Relaxed structures: P4/nmm ThOTe(001) on Fd-3m Ge(100)

5 cells of ThOTe(001) on 5 of Ge(100), with [1-20] along [01-3]; the film is strained by −3.1% and −3.1% in the plane and +6.8% along its normal. The learned potential PET-MAD placed the film on the substrate, for up to three pairs of terminations. DFT then relaxed up to 6 Å on each side of the interface, with the rest of the substrate held and the rest of the film rigid, and the same atoms of each slab alone.

The interface (80 Ge, 10 H, 30 O, 30 Te and 30 Th atoms), relaxed in r2SCAN+rVV10:
180
Lattice="4.0008 8.0016 0 -8.0016 4.0008 0 0 0 60.48" pbc="T T F"
H -2.807 2.016 6.995
H -1.188 2.007 7
H -6.807 6.016 6.995
H -5.189 6.008 7
H -2.807 6.016 6.995
H -1.188 6.008 7
H 1.194 6.016 6.995
H 2.812 6.008 7
H -2.807 10.017 6.995
H -1.188 10.009 7
Ge -3.996 2.009 7.939
Ge 0.005 2.009 7.939
Ge -3.996 6.01 7.939
Ge 0.005 6.01 7.939
Ge -3.996 10.011 7.939
Ge 0.003 0.008 9.317
Ge -3.997 4.009 9.317
Ge 0.003 4.009 9.317
Ge -3.997 8.01 9.317
Ge 0.003 8.01 9.317
Ge -5.998 4.005 10.726
Ge -1.997 4.005 10.726
Ge 2.004 4.005 10.726
Ge -1.997 8.006 10.726
Ge 2.004 8.006 10.726
Ge -1.999 2.005 12.147
Ge -6 6.005 12.147
Ge -1.999 6.005 12.147
Ge 2.001 6.005 12.147
Ge -2 10.006 12.147
Ge -4.001 2 13.564
Ge 0 2 13.564
Ge -4.001 6.001 13.564
Ge 0 6.001 13.564
Ge -4.001 10.002 13.564
Ge 0 0 14.978
Ge -4.001 4.001 14.978
Ge 0 4.001 14.978
Ge -4.001 8.002 14.978
Ge 0 8.002 14.978
Ge -6.001 4.001 16.393
Ge -2 4.001 16.393
Ge 2 4.001 16.393
Ge -2 8.002 16.393
Ge 2 8.002 16.393
Ge -2 2 17.807
Ge -6.001 6.001 17.807
Ge -2 6.001 17.807
Ge 2 6.001 17.807
Ge -2 10.002 17.807
Ge -4.001 2 19.221
Ge 0 2 19.221
Ge -4.001 6.001 19.221
Ge 0 6.001 19.221
Ge -4.001 10.002 19.221
Ge 0 0 20.636
Ge -4.001 4.001 20.636
Ge 0 4.001 20.636
Ge -4.001 8.002 20.636
Ge 0 8.002 20.636
Ge -6.001 4.001 22.05
Ge -2 4.001 22.05
Ge 2 4.001 22.05
Ge -2 8.002 22.05
Ge 2 8.002 22.05
Ge -2 2 23.465
Ge -6.001 6.001 23.465
Ge -2 6.001 23.465
Ge 2 6.001 23.465
Ge -2 10.002 23.465
Ge -0.005 2.047 24.891
Ge -4.007 5.913 24.852
Ge 0.008 6.119 24.864
Ge -3.998 9.99 24.868
Ge 0.006 9.984 24.914
Ge -0.04 4.14 26.221
Ge -3.994 7.912 26.192
Ge 3.955 8.005 26.287
Ge -3.959 3.962 26.354
Ge 0.078 8.045 26.428
Ge 2.006 4.136 27.56
Ge -6.001 3.981 27.749
Ge -2.039 7.903 27.698
Ge -1.948 4.082 27.766
Ge 2.098 8.062 27.925
Ge -6.795 6.104 28.639
Ge -2.967 9.931 28.714
Ge -1.245 2.216 29.229
Ge 2.531 5.894 29.228
Ge -2.524 6.015 29.257
Te -0.378 5.773 31.077
Te -3.666 3.269 31.214
Te -5.964 6.498 31.198
Te -2.7 8.996 31.294
Te 2.882 8.104 31.429
Th -3.156 6.099 32.745
Th -0.813 2.943 32.755
Th 2.433 5.317 32.77
Th -6.373 3.738 32.946
Th 0.05 8.534 32.921
O 0.809 4.136 34.086
O -1.975 4.542 34.117
O -1.584 7.318 34.135
O -4.38 7.718 34.093
O 0.443 1.366 34.189
O -2.374 1.75 34.191
O -4.758 4.952 34.161
O 1.207 6.899 34.162
O -1.168 10.123 34.218
O -3.97 10.492 34.212
Th -3.56 3.345 35.508
Th -0.376 5.716 35.476
Th -5.974 6.554 35.473
Th 2.835 8.131 35.481
Th -2.786 8.91 35.502
Te -0.771 2.932 37.079
Te -6.372 3.733 37.079
Te 2.43 5.333 37.079
Te -3.172 6.133 37.079
Te 0.029 8.534 37.079
Te -3.576 3.332 39.452
Te -0.375 5.733 39.452
Te -5.976 6.533 39.452
Te 2.825 8.133 39.452
Te -2.776 8.934 39.452
Th -0.775 2.931 41.032
Th -6.376 3.731 41.032
Th 2.426 5.331 41.032
Th -3.175 6.131 41.032
Th 0.025 8.532 41.032
O 0.428 1.334 42.358
O -2.373 1.73 42.36
O 0.827 4.131 42.36
O -1.972 4.535 42.358
O -4.774 4.931 42.36
O 1.228 6.935 42.358
O -1.573 7.331 42.36
O -4.373 7.735 42.358
O -1.172 10.136 42.358
O -3.974 10.532 42.36
Th -3.572 3.333 43.687
Th -0.371 5.734 43.687
Th -5.972 6.534 43.687
Th 2.829 8.134 43.687
Th -2.772 8.934 43.687
Te -0.771 2.932 45.266
Te -6.372 3.733 45.266
Te 2.43 5.333 45.266
Te -3.172 6.133 45.266
Te 0.029 8.534 45.266
Te -3.576 3.332 47.638
Te -0.375 5.733 47.638
Te -5.976 6.533 47.638
Te 2.825 8.133 47.638
Te -2.776 8.934 47.638
Th -0.778 2.931 49.222
Th -6.379 3.731 49.222
Th 2.423 5.331 49.222
Th -3.178 6.132 49.222
Th 0.022 8.532 49.222
O 0.428 1.331 50.539
O -2.372 1.731 50.54
O 0.829 4.131 50.54
O -1.972 4.531 50.539
O -4.772 4.931 50.54
O 1.228 6.932 50.539
O -1.572 7.332 50.54
O -4.373 7.732 50.539
O -1.172 10.133 50.539
O -3.972 10.533 50.54
Th -3.575 3.329 51.855
Th -0.375 5.729 51.855
Th -5.976 6.529 51.855
Th 2.826 8.13 51.855
Th -2.775 8.93 51.855
Te -0.772 2.929 53.46
Te -6.373 3.729 53.46
Te 2.428 5.329 53.46
Te -3.173 6.129 53.46
Te 0.028 8.53 53.46

The strained slab of P4/nmm ThOTe(001) alone (30 O, 30 Te and 30 Th atoms), relaxed in r2SCAN+rVV10:
90
Lattice="4.0008 8.0016 0 -8.0016 4.0008 0 0 0 35.84" pbc="T T F"
Te -3.519 3.417 6.752
Te -0.319 5.817 6.752
Te -5.92 6.617 6.752
Te 2.882 8.218 6.752
Te -2.719 9.018 6.752
Th -0.719 3.017 8.4
Th -6.32 3.817 8.4
Th 2.481 5.417 8.4
Th -3.12 6.218 8.4
Th 0.081 8.618 8.4
O 0.482 1.416 9.727
O -2.318 1.816 9.727
O 0.882 4.217 9.728
O -1.918 4.617 9.727
O -4.719 5.017 9.727
O 1.283 7.018 9.727
O -1.518 7.417 9.727
O -4.319 7.818 9.727
O -1.118 10.218 9.727
O -3.919 10.618 9.727
Th -3.519 3.417 11.058
Th -0.319 5.817 11.057
Th -5.92 6.617 11.057
Th 2.882 8.217 11.058
Th -2.719 9.018 11.058
Te -0.719 3.017 12.642
Te -6.32 3.817 12.642
Te 2.482 5.417 12.642
Te -3.119 6.217 12.642
Te 0.082 8.618 12.642
Te -3.523 3.417 15.014
Te -0.323 5.817 15.014
Te -5.924 6.617 15.014
Te 2.878 8.217 15.014
Te -2.723 9.018 15.014
Th -0.722 3.015 16.595
Th -6.324 3.815 16.595
Th 2.478 5.415 16.595
Th -3.123 6.215 16.595
Th 0.078 8.616 16.595
O 0.481 1.418 17.92
O -2.321 1.815 17.922
O 0.88 4.215 17.922
O -1.92 4.619 17.92
O -4.721 5.015 17.922
O 1.281 7.019 17.92
O -1.521 7.416 17.922
O -4.32 7.82 17.92
O -1.12 10.22 17.92
O -3.921 10.616 17.922
Th -3.519 3.417 19.249
Th -0.319 5.818 19.249
Th -5.92 6.618 19.249
Th 2.882 8.218 19.249
Th -2.719 9.018 19.249
Te -0.719 3.017 20.828
Te -6.32 3.817 20.828
Te 2.482 5.417 20.828
Te -3.119 6.217 20.828
Te 0.082 8.618 20.828
Te -3.523 3.417 23.201
Te -0.323 5.817 23.201
Te -5.924 6.617 23.201
Te 2.878 8.217 23.201
Te -2.723 9.018 23.201
Th -0.725 3.015 24.784
Th -6.326 3.815 24.784
Th 2.476 5.416 24.784
Th -3.126 6.216 24.784
Th 0.075 8.616 24.784
O 0.481 1.415 26.102
O -2.319 1.815 26.102
O 0.882 4.215 26.102
O -1.92 4.615 26.102
O -4.72 5.016 26.102
O 1.281 7.016 26.102
O -1.519 7.416 26.102
O -4.32 7.816 26.102
O -1.119 10.217 26.102
O -3.919 10.617 26.102
Th -3.523 3.413 27.417
Th -0.322 5.813 27.417
Th -5.923 6.614 27.417
Th 2.878 8.214 27.417
Th -2.723 9.014 27.417
Te -0.72 3.013 29.023
Te -6.321 3.813 29.023
Te 2.481 5.413 29.023
Te -3.12 6.213 29.023
Te 0.081 8.614 29.023
